Relaxed structures: P63/mmc MoS2(0001) on Fdd2 PdF4(110)

4 cells of MoS2(0001) on 1 of PdF4(110), with [1-100] along [001]; the film is strained by +3.2% and +1.6% in the plane and −0.8% along its normal. The learned potential PET-MAD placed the film on the substrate, for up to three pairs of terminations. DFT then relaxed up to 6 Å on each side of the interface, with the rest of the substrate held and the rest of the film rigid, and the same atoms of each slab alone.

The interface (56 F, 16 Mo, 14 Pd and 32 S atoms), relaxed in r2SCAN+rVV10:
118
Lattice="5.5862 0 0 0 6.555 0 0 0 60.48" pbc="T T F"
F 5.558 5.592 6.778
F 0.202 2.624 7.205
F 4.187 0.557 8.425
F 1.391 0.596 8.473
Pd 5.474 5.806 8.607
Pd 1.308 2.524 8.664
F 1.379 4.456 8.809
F 4.205 4.477 8.761
F 0.026 2.358 9.984
F 2.751 2.415 10.046
F 2.829 6.071 10.639
F 5.54 6.055 10.594
F 1.425 3.988 11.777
F 4.183 4.016 11.778
Pd 2.697 2.67 11.972
Pd 4.101 5.946 11.966
F 4.187 1.323 12.134
F 1.429 1.347 12.161
F 0.002 5.831 13.321
F 2.838 5.821 13.313
F 0.045 2.937 13.903
F 2.795 2.927 13.895
F 1.398 0.868 15.069
F 4.235 0.86 15.06
Pd 1.314 2.8 15.246
Pd 5.503 6.078 15.246
F 1.398 4.732 15.422
F 4.235 4.741 15.432
F 0.045 2.663 16.588
F 2.795 2.673 16.596
F 0.002 6.324 17.17
F 2.838 6.334 17.178
F 1.442 4.256 18.335
F 4.191 4.265 18.345
Pd 2.71 2.919 18.521
Pd 4.107 6.197 18.521
F 1.442 1.583 18.707
F 4.191 1.574 18.697
F 0.002 6.07 19.872
F 2.838 6.06 19.864
F 2.795 3.166 20.445
F 0.045 3.176 20.454
F 1.398 1.107 21.62
F 4.235 1.098 21.61
Pd 1.314 3.039 21.796
Pd 5.503 6.316 21.796
F 1.398 4.971 21.972
F 4.235 4.979 21.982
F 0.045 2.902 23.139
F 2.795 2.912 23.147
F 0.002 0.008 23.721
F 2.838 0.018 23.729
F 1.446 4.493 24.876
F 4.192 4.507 24.883
Pd 2.711 3.164 25.059
Pd 4.106 6.436 25.073
F 1.436 1.846 25.276
F 4.181 1.811 25.272
F 2.855 6.296 26.427
F 5.545 6.307 26.454
F 2.779 3.427 26.979
F 5.585 3.484 27.052
F 1.443 1.348 28.18
Pd 5.556 0.009 28.413
F 4.268 1.343 28.352
Pd 1.352 3.287 28.351
F 1.458 5.222 28.575
F 4.268 5.263 28.729
F 0.297 3.171 29.89
F 0.152 0.241 30.261
S 2.205 0.158 32.267
S 4.974 1.81 32.291
S 2.206 3.435 32.272
S 4.976 5.06 32.282
Mo 4.064 0.156 33.809
Mo 1.266 1.795 33.797
Mo 4.062 3.436 33.825
Mo 1.265 5.074 33.795
S 2.191 0.156 35.319
S 4.994 1.792 35.335
S 2.183 3.435 35.325
S 4.995 5.078 35.334
S 4.077 0.152 38.377
S 1.284 1.79 38.377
S 4.077 3.429 38.377
S 1.284 5.068 38.377
Mo 2.21 0.152 39.913
Mo 5.003 1.791 39.913
Mo 2.21 3.43 39.913
Mo 5.003 5.068 39.913
S 4.076 0.151 41.449
S 1.282 1.79 41.449
S 4.076 3.429 41.449
S 1.282 5.067 41.449
S 2.202 0.152 44.53
S 4.995 1.791 44.53
S 2.202 3.43 44.53
S 4.995 5.068 44.53
Mo 4.069 0.151 46.065
Mo 1.276 1.79 46.065
Mo 4.069 3.429 46.065
Mo 1.276 5.067 46.065
S 2.202 0.15 47.601
S 4.995 1.789 47.601
S 2.202 3.428 47.601
S 4.995 5.066 47.601
S 4.066 0.155 50.644
S 1.273 1.794 50.644
S 4.066 3.433 50.644
S 1.273 5.071 50.644
Mo 2.198 0.154 52.181
Mo 4.991 1.793 52.181
Mo 2.198 3.432 52.181
Mo 4.991 5.07 52.181
S 4.066 0.154 53.716
S 1.272 1.793 53.716
S 4.066 3.432 53.716
S 1.272 5.07 53.716

The slab of Fdd2 PdF4(110) alone (56 F and 14 Pd atoms), relaxed in r2SCAN+rVV10:
70
Lattice="5.5862 0 0 0 6.555 0 0 0 38.4" pbc="T T F"
F 5.558 5.592 7.458
F 0.202 2.624 7.885
F 4.187 0.557 9.105
F 1.391 0.596 9.153
Pd 1.308 2.524 9.344
Pd 5.474 5.806 9.287
F 4.205 4.477 9.441
F 1.379 4.456 9.489
F 0.026 2.358 10.664
F 2.751 2.415 10.726
F 2.829 6.071 11.319
F 5.54 6.055 11.274
F 1.425 3.988 12.457
F 4.183 4.016 12.457
Pd 4.101 5.946 12.646
Pd 2.697 2.67 12.652
F 1.429 1.347 12.841
F 4.187 1.323 12.813
F 0.002 5.831 14.001
F 2.838 5.821 13.993
F 0.045 2.937 14.583
F 2.795 2.927 14.575
F 1.398 0.868 15.749
F 4.235 0.86 15.74
Pd 1.314 2.8 15.925
Pd 5.503 6.078 15.925
F 1.398 4.732 16.102
F 4.235 4.741 16.111
F 0.045 2.663 17.268
F 2.795 2.673 17.276
F 0.002 6.324 17.85
F 2.838 6.334 17.858
F 1.442 4.256 19.015
F 4.191 4.265 19.025
Pd 2.71 2.919 19.201
Pd 4.107 6.197 19.201
F 1.442 1.583 19.387
F 4.191 1.574 19.377
F 2.838 6.06 20.544
F 0.002 6.07 20.552
F 0.045 3.176 21.133
F 2.795 3.166 21.125
F 1.398 1.107 22.3
F 4.235 1.098 22.29
Pd 1.314 3.039 22.476
Pd 5.503 6.316 22.476
F 1.398 4.971 22.652
F 4.235 4.979 22.662
F 0.045 2.902 23.819
F 2.795 2.912 23.827
F 0.002 0.008 24.401
F 2.838 0.018 24.409
F 1.431 4.492 25.554
F 4.185 4.51 25.579
Pd 2.699 3.166 25.742
Pd 4.105 6.442 25.754
F 1.424 1.848 25.948
F 4.175 1.819 25.945
F 2.836 6.309 27.089
F 5.539 6.325 27.12
F 2.749 3.428 27.669
F 0.04 3.473 27.712
F 1.378 1.383 28.89
F 4.21 1.369 28.961
Pd 1.295 3.312 29.035
Pd 5.481 0.032 29.102
F 1.389 5.237 29.247
F 4.21 5.261 29.3
F 0.198 3.204 30.501
F 5.566 0.251 30.936

The strained slab of P63/mmc MoS2(0001) alone (16 Mo and 32 S atoms), relaxed in r2SCAN+rVV10:
48
Lattice="5.5862 0 0 0 6.555 0 0 0 34.56" pbc="T T F"
S 2.204 0.124 6.541
S 4.996 1.762 6.541
S 2.203 3.401 6.54
S 4.996 5.04 6.541
Mo 4.07 0.124 8.071
Mo 1.277 1.762 8.071
Mo 4.07 3.401 8.071
Mo 1.277 5.04 8.071
S 2.203 0.123 9.602
S 4.996 1.762 9.602
S 2.203 3.401 9.602
S 4.996 5.04 9.602
S 4.068 0.119 12.666
S 1.275 1.758 12.666
S 4.068 3.397 12.666
S 1.275 5.035 12.666
Mo 2.201 0.12 14.202
Mo 4.994 1.758 14.202
Mo 2.201 3.397 14.202
Mo 4.994 5.036 14.202
S 4.067 0.119 15.739
S 1.274 1.758 15.739
S 4.067 3.396 15.739
S 1.274 5.035 15.739
S 2.193 0.12 18.819
S 4.986 1.758 18.819
S 2.193 3.397 18.819
S 4.986 5.036 18.819
Mo 4.06 0.119 20.354
Mo 1.267 1.757 20.354
Mo 4.06 3.396 20.354
Mo 1.267 5.035 20.354
S 2.193 0.118 21.89
S 4.987 1.756 21.89
S 2.193 3.395 21.89
S 4.987 5.034 21.89
S 4.057 0.123 24.933
S 1.264 1.761 24.933
S 4.057 3.4 24.933
S 1.264 5.039 24.933
Mo 2.189 0.121 26.47
Mo 4.983 1.76 26.47
Mo 2.189 3.399 26.47
Mo 4.983 5.038 26.47
S 4.057 0.122 28.005
S 1.264 1.76 28.005
S 4.057 3.399 28.005
S 1.264 5.038 28.005
